Relaxed point defects in SrZrSe3 (Pnma)

Each is one defect in a periodic cell, named by the atoms that it adds and removes. Nearby atoms may have rearranged, and its site needn't be the most stable one. Unless it was free, the lattice is the bulk crystal's, which may come from another functional.

Zr in place of one Se atom (Se35Sr12Zr13, charge +5, atomic moments summing to 0.5 μB), loosely relaxed in r2SCAN:
60
Lattice="-7.4971 0 7.0144 0 -10.2275 7.0144 7.4971 10.2275 7.0144" pbc="T T T"
Zr -0.025 -0.068 3.465
Se 0.119 -2.546 4.248
Se 2.326 0.32 4.788
Se 2.268 4.845 4.815
Se -1.475 -5.614 5.722
Se -1.549 0.734 5.898
Se -3.548 -2.596 6.335
Sr 1.015 2.549 6.293
Zr -3.929 -0.2 6.833
Sr 0.543 -7.67 6.868
Zr 3.672 -0.017 7.116
Zr 3.685 5.255 7.141
Sr -0.597 -2.756 7.226
Se 3.707 2.575 7.608
Zr -1.931 2.571 7.941
Se 1.441 -4.795 8.311
Se 1.397 -0.62 8.288
Se -6.104 -0.434 8.298
Se 1.4 5.71 8.345
Se -2.644 0.355 9.201
Se -2.576 4.838 9.222
Se -2.371 -4.676 9.287
Se 5.13 5.702 9.265
Se 5.161 9.709 9.273
Se 0.191 2.58 9.493
Se -0.089 -7.698 9.963
Sr 3.029 -2.602 10.304
Sr -4.417 -2.528 10.285
Sr 2.982 7.703 10.351
Zr -0.026 -5.143 10.483
Zr 7.421 5.118 10.507
Sr -3.121 -7.694 10.632
Zr 0.036 0.058 10.555
Zr -0.003 5.13 10.607
Sr 4.336 2.579 10.719
Se -0.117 -2.524 10.966
Se -0.084 7.653 11.092
Sr -3.128 2.603 11.396
Se -5.266 -9.639 11.825
Se -5.242 -5.754 11.82
Se 2.263 0.49 11.804
Se 2.257 4.627 11.84
Se -1.397 0.446 12.723
Se 6.023 0.535 12.728
Se -1.397 4.677 12.794
Se -1.489 -5.833 12.897
Se -3.479 -2.569 13.293
Se 3.888 -2.521 13.266
Zr -3.894 -4.973 13.847
Sr 0.634 2.549 13.881
Zr 3.743 -0.029 14.05
Sr -0.491 -2.41 14.097
Zr 3.705 5.007 14.088
Sr -0.66 7.679 14.175
Se 3.604 2.528 14.7
Se 1.463 -0.444 15.392
Se 1.444 5.683 15.374
Se -2.381 -0.539 16.238
Se -0.225 2.58 16.811
Zr -0.111 0.051 17.507

Zr in place of one Sr atom (Se36Sr11Zr13, charge +2), loosely relaxed in r2SCAN:
60
Lattice="-7.4971 0 7.0144 0 -10.2275 7.0144 7.4971 10.2275 7.0144" pbc="T T T"
Zr 0.026 -5.064 3.537
Zr -0.048 0.054 3.498
Se 0.128 -2.502 4.253
Se 2.148 0.814 4.966
Se 2.159 4.322 4.955
Se -1.425 -5.603 5.724
Se -1.234 0.757 5.851
Se -3.56 -2.543 6.288
Sr 0.678 -7.683 6.709
Zr 0.763 2.602 6.738
Zr 3.734 0.001 7.01
Zr 3.747 5.114 7.026
Zr -3.721 0.001 7.059
Sr -0.632 -2.634 7.269
Se -3.889 2.57 7.662
Se 3.299 2.555 7.834
Se 1.402 5.55 8.243
Se 1.436 -0.524 8.276
Se 1.532 -4.587 8.412
Se -5.989 -0.494 8.399
Se -2.307 -0.554 9.237
Se 5.21 5.589 9.179
Se -2.324 -4.623 9.258
Se 5.168 9.69 9.261
Se -0.133 2.541 9.383
Se -0.211 -7.664 9.665
Sr -4.434 -2.608 10.265
Sr 3.113 -2.437 10.272
Sr 3.089 7.606 10.322
Zr -0.029 -5.154 10.507
Zr 0.003 -0.017 10.514
Zr -0.008 5.077 10.512
Sr -3.088 2.545 10.608
Sr -3.105 -7.658 10.736
Sr 4.459 2.553 10.778
Se 0.151 -2.57 11.223
Se 0.117 7.625 11.196
Se -5.137 -9.761 11.845
Se -5.15 -5.576 11.842
Se 2.287 0.544 11.811
Se 2.283 4.551 11.805
Se -1.479 0.622 12.643
Se -1.489 4.455 12.641
Se 6.074 0.458 12.736
Se -1.244 -5.8 12.853
Se -3.573 -2.532 13.25
Se 3.877 -2.598 13.273
Sr 0.662 2.544 13.906
Zr 3.736 -0.008 14.025
Zr 3.734 5.111 14.015
Zr -3.729 -5.095 14.066
Sr -0.64 -2.535 14.234
Sr -0.645 7.721 14.23
Se 3.644 2.548 14.719
Se 1.463 -0.544 15.333
Se 1.433 5.642 15.311
Se -2.319 -4.551 16.244
Se -2.271 -0.428 16.172
Se -0.06 2.566 16.915
Zr 0.05 -0.011 17.554

Zr in place of one Sr atom (Se36Sr11Zr13, charge +1, atomic moments summing to 0.7 μB), loosely relaxed in r2SCAN:
60
Lattice="-7.4971 0 7.0144 0 -10.2275 7.0144 7.4971 10.2275 7.0144" pbc="T T T"
Zr 0.025 -5.062 3.541
Zr -0.034 0.091 3.543
Se 0.12 -2.494 4.245
Se 2.18 4.336 4.937
Se 2.168 0.808 4.959
Se -1.423 -5.606 5.726
Se -1.25 0.757 5.861
Se -3.556 -2.541 6.285
Sr 0.69 -7.682 6.673
Zr 0.778 2.609 6.706
Zr 3.739 0.007 7.028
Zr 3.755 5.102 7.026
Zr -3.743 0 7.07
Sr -0.64 -2.629 7.275
Se -3.904 2.573 7.667
Se 3.299 2.557 7.844
Se 1.405 5.557 8.24
Se 1.436 -0.536 8.278
Se 1.522 -4.569 8.402
Se -5.999 -0.502 8.393
Se -2.313 -0.546 9.236
Se 5.211 5.587 9.184
Se -2.321 -4.622 9.259
Se 5.173 9.691 9.27
Se -0.148 2.539 9.368
Se -0.211 -7.657 9.615
Sr -4.437 -2.604 10.263
Sr 3.106 -2.446 10.283
Sr 3.08 7.6 10.318
Zr -0.02 -5.172 10.533
Zr 0.007 -0.007 10.519
Zr -0.012 5.049 10.503
Sr -3.076 2.547 10.601
Sr -3.088 -7.663 10.74
Sr 4.463 2.551 10.775
Se 0.146 -2.57 11.218
Se 0.112 7.617 11.195
Se -5.133 -9.766 11.828
Se -5.145 -5.576 11.826
Se 2.293 0.544 11.819
Se 2.288 4.55 11.809
Se 6.079 0.46 12.738
Se -1.474 0.621 12.651
Se -1.483 4.449 12.651
Se -1.256 -5.784 12.848
Se -3.577 -2.528 13.245
Se 3.879 -2.6 13.284
Sr 0.669 2.54 13.904
Zr 3.755 -0.012 14.042
Zr 3.733 5.114 14.021
Zr -3.745 -5.085 14.071
Sr -0.654 -2.544 14.233
Sr -0.65 7.729 14.237
Se 3.637 2.549 14.735
Se 1.455 -0.55 15.324
Se 1.426 5.645 15.305
Se -2.327 -4.557 16.246
Se -2.276 -0.437 16.185
Se -0.064 2.562 16.915
Zr 0.061 -0.025 17.553
